Relaxed crystal structures

NaScS2 (R-3m), relaxed in r2SCAN+rVV10:
{"group": "R-3m", "cell": {"a": 3.747, "c": 19.568}, "sites": [["Na", "3a", 0, 0, 0], ["Sc", "3b", 0, 0, 0.5], ["S", "6c", 0, 0, 0.2396]]}

ScInS2 (R-3m), relaxed in r2SCAN+rVV10:
{"group": "R-3m", "cell": {"a": 3.73, "c": 22.18}, "sites": [["In", "3a", 0, 0, 0], ["Sc", "3b", 0, 0, 0.5], ["S", "6c", 0, 0, 0.2315]]}

TlScS2 (R-3m), relaxed in r2SCAN+rVV10:
{"group": "R-3m", "cell": {"a": 3.771, "c": 22.289}, "sites": [["Tl", "3a", 0, 0, 0], ["Sc", "3b", 0, 0, 0.5], ["S", "6c", 0, 0, 0.2301]]}

NaSc2PS2 (P-3m1), relaxed in r2SCAN+rVV10:
{"group": "P-3m1", "cell": {"a": 3.75, "c": 9.603}, "sites": [["Na", "1b", 0, 0, 0.5], ["Sc", "2d", "1/3", "2/3", 0.1626], ["P", "1a", 0, 0, 0], ["S", "2d", "1/3", "2/3", 0.6908]]}

Sc3PS3 (Pm-3m), relaxed in r2SCAN+rVV10:
{"group": "Pm-3m", "cell": {"a": 5.188}, "sites": [["P", "1a", 0, 0, 0], ["Sc", "3d", 0.5, 0, 0], ["S", "3c", 0, 0.5, 0.5]]}

TlSc2PS2 (P-3m1), relaxed in r2SCAN:
{"group": "P-3m1", "cell": {"a": 3.782, "c": 10.547}, "sites": [["Tl", "1b", 0, 0, 0.5], ["Sc", "2d", "1/3", "2/3", 0.1475], ["P", "1a", 0, 0, 0], ["S", "2d", "1/3", "2/3", 0.7201]]}

ScHfPS2 (P3m1), relaxed in r2SCAN:
{"group": "P3m1", "cell": {"a": 3.712, "c": 9.268}, "sites": [["P", "1a", 0, 0, 0], ["Hf", "1b", "1/3", "2/3", 0.1662], ["S", "1c", "2/3", "1/3", 0.314], ["Sc", "1c", "2/3", "1/3", 0.81], ["S", "1b", "1/3", "2/3", 0.6764]]}

NaSc2PS2 (R-3m), relaxed in r2SCAN+rVV10:
{"group": "R-3m", "cell": {"a": 3.728, "c": 29.467}, "sites": [["Na", "3b", 0, 0, 0.5], ["Sc", "6c", 0, 0, 0.3864], ["P", "3a", 0, 0, 0], ["S", "6c", 0, 0, 0.2315]]}

NaSc2AsS2 (R-3m), relaxed in r2SCAN:
{"group": "R-3m", "cell": {"a": 3.783, "c": 29.911}, "sites": [["Na", "3b", 0, 0, 0.5], ["Sc", "6c", 0, 0, 0.388], ["As", "3a", 0, 0, 0], ["S", "6c", 0, 0, 0.2313]]}

NaSc2AsS2 (R-3m), relaxed in r2SCAN+rVV10:
{"group": "R-3m", "cell": {"a": 3.768, "c": 29.768}, "sites": [["Na", "3b", 0, 0, 0.5], ["Sc", "6c", 0, 0, 0.3882], ["As", "3a", 0, 0, 0], ["S", "6c", 0, 0, 0.2308]]}

NaSc2AsS2 (R3m), relaxed in r2SCAN:
{"group": "R3m", "cell": {"a": 3.79, "c": 29.855}, "sites": [["As", "3a", 0, 0, 0], ["Na", "3a", 0, 0, 0.1642], ["Sc", "3a", 0, 0, 0.2784], ["S", "3a", 0, 0, 0.4348], ["S", "3a", 0, 0, 0.5647], ["Sc", "3a", 0, 0, 0.7213]]}

Na6LiSc14As7S14 (R-3), relaxed in r2SCAN:
{"group": "R-3", "cell": {"a": 9.994, "c": 29.732}, "sites": [["Li", "3b", 0, 0, 0.5], ["Na", "18f", 0.2848, 0.8573, 0.5], ["As", "3a", 0, 0, 0], ["As", "18f", 0.2859, 0.857, -0.0001], ["Sc", "6c", 0, 0, 0.389], ["Sc", "18f", 0.2854, 0.8573, 0.3883], ["Sc", "18f", 0.7148, 0.1428, 0.3883], ["S", "6c", 0, 0, 0.2309], ["S", "18f", 0.2863, 0.8552, 0.2299], ["S", "18f", 0.7147, 0.1432, 0.2309]]}

Na6LiSc14As7S14 (R-3), relaxed in r2SCAN+rVV10:
{"group": "R-3", "cell": {"a": 9.957, "c": 29.592}, "sites": [["Li", "3b", 0, 0, 0.5], ["Na", "18f", 0.2848, 0.8573, 0.5], ["As", "3a", 0, 0, 0], ["As", "18f", 0.2859, 0.857, -0.0001], ["Sc", "6c", 0, 0, 0.3891], ["Sc", "18f", 0.2854, 0.8573, 0.3885], ["Sc", "18f", 0.7148, 0.1428, 0.3884], ["S", "6c", 0, 0, 0.2304], ["S", "18f", 0.2863, 0.8552, 0.2295], ["S", "18f", 0.7147, 0.1432, 0.2305]]}

Na6LiSc14As7S14 (P-3), relaxed in r2SCAN+rVV10:
{"group": "P-3", "cell": {"a": 10.023, "c": 9.613}, "sites": [["Li", "1b", 0, 0, 0.5], ["Na", "6g", 0.2852, 0.8573, 0.5], ["As", "1a", 0, 0, 0], ["As", "6g", 0.2859, 0.8576, -0.0005], ["Sc", "2d", "1/3", "2/3", 0.1684], ["Sc", "6g", 0.6201, 0.5251, 0.1698], ["Sc", "6g", 0.0476, 0.81, 0.17], ["S", "2d", "1/3", "2/3", 0.6872], ["S", "6g", 0.6184, 0.5232, 0.6874], ["S", "6g", 0.047, 0.8123, 0.684]]}

Na6LiSc14As7S14 (R3), relaxed in r2SCAN+rVV10:
{"group": "R3", "cell": {"a": 9.978, "c": 29.612}, "sites": [["As", "3a", 0, 0, 0], ["As", "9b", 0.2863, 0.8566, 0], ["As", "9b", 0.7143, 0.1426, 0.0001], ["Li", "3a", 0, 0, 0.1535], ["Na", "9b", 0.2854, 0.8582, 0.1645], ["Na", "9b", 0.7161, 0.1434, 0.1644], ["Sc", "3a", 0, 0, 0.2763], ["Sc", "9b", 0.2852, 0.8571, 0.2781], ["Sc", "9b", 0.7147, 0.1427, 0.2782], ["S", "3a", 0, 0, 0.4356], ["S", "9b", 0.2849, 0.8566, 0.4354], ["S", "9b", 0.7134, 0.1457, 0.4363], ["S", "3a", 0, 0, 0.5643], ["S", "9b", 0.2855, 0.8569, 0.5642], ["S", "9b", 0.7143, 0.143, 0.5635], ["Sc", "3a", 0, 0, 0.7216], ["Sc", "9b", 0.2861, 0.8577, 0.7215], ["Sc", "9b", 0.7136, 0.1423, 0.7217]]}
